Relaxed point defects in BiCuO2 (C2/c)

Each is one defect in a periodic cell, named by the atoms that it adds and removes. Nearby atoms may have rearranged, and its site needn't be the most stable one. Unless it was free, the lattice is the bulk crystal's, which may come from another functional.

One Bi vacancy (Bi15Cu16O32, net moment 1.3 μB), relaxed in r2SCAN:
63
Lattice="1.7271 9.0623 -5.613 0 -18.1245 0 -9.8726 0 -4.8005" pbc="T T T"
O -4.257 -6.12 -8.018
Cu -5.885 -5.34 -7.976
O -4.43 -1.738 -7.949
O -4.651 2.399 -7.891
O -4.503 7.103 -7.884
O -7.528 -4.665 -7.761
Cu -6.146 -1.208 -7.763
O -7.87 -0.709 -7.609
Cu -6.325 3.033 -7.632
O -7.982 3.753 -7.57
Cu -5.936 -10.017 -7.392
O -7.31 -8.97 -6.966
Bi -3.641 -7.567 -6.61
Bi -3.641 -3.198 -6.61
Bi -3.641 1.014 -6.61
Bi -3.641 5.661 -6.61
O 0.028 -8.97 -6.254
Bi -9.1 -5.528 -6.307
Bi -9.437 -0.579 -5.913
Cu -1.346 -10.017 -5.828
O 0.7 3.753 -5.65
O 0.588 -0.709 -5.611
O -8.675 1.315 -5.552
Cu -0.957 3.033 -5.588
O 0.246 -4.665 -5.459
Cu -1.136 -1.208 -5.457
O -2.778 -11.021 -5.336
O -5.481 -7.141 -5.29
O -2.852 -1.738 -5.271
Cu -6.901 1.496 -5.34
O -2.631 2.399 -5.329
Cu -6.992 -8.174 -5.243
O -3.025 -6.12 -5.201
Cu -1.397 -5.34 -5.244
O -8.821 -12.971 -5.08
Cu -7.054 -12.597 -5.06
O -5.337 -2.61 -5.141
O -5.3 -12.102 -5.047
O -5.133 1.575 -4.967
Cu -6.878 -3.493 -4.802
O -8.527 -8.988 -4.669
O -8.402 -4.397 -4.545
Bi 1.295 -3.298 -4.21
Bi 1.295 0.729 -4.21
Bi 1.295 5.164 -4.21
Bi -4.243 -14.954 -3.868
Bi -4.58 -10.455 -3.919
Bi -4.766 -5.892 -3.739
Bi -4.429 -1.393 -3.688
O -0.607 -13.459 -3.062
O -0.482 0.074 -2.938
Cu -2.131 -12.555 -2.805
O -3.876 -7.487 -2.64
O -3.709 -3.04 -2.56
O -3.672 -11.672 -2.466
O -0.188 -3.909 -2.527
Cu -1.955 -3.535 -2.547
Cu -2.017 0.888 -2.364
O -3.528 -16.203 -2.317
Cu -2.109 -7.566 -2.267
O -0.334 -7.747 -2.055
Bi 0.428 -9.641 -1.694
Bi 0.091 -14.59 -1.3
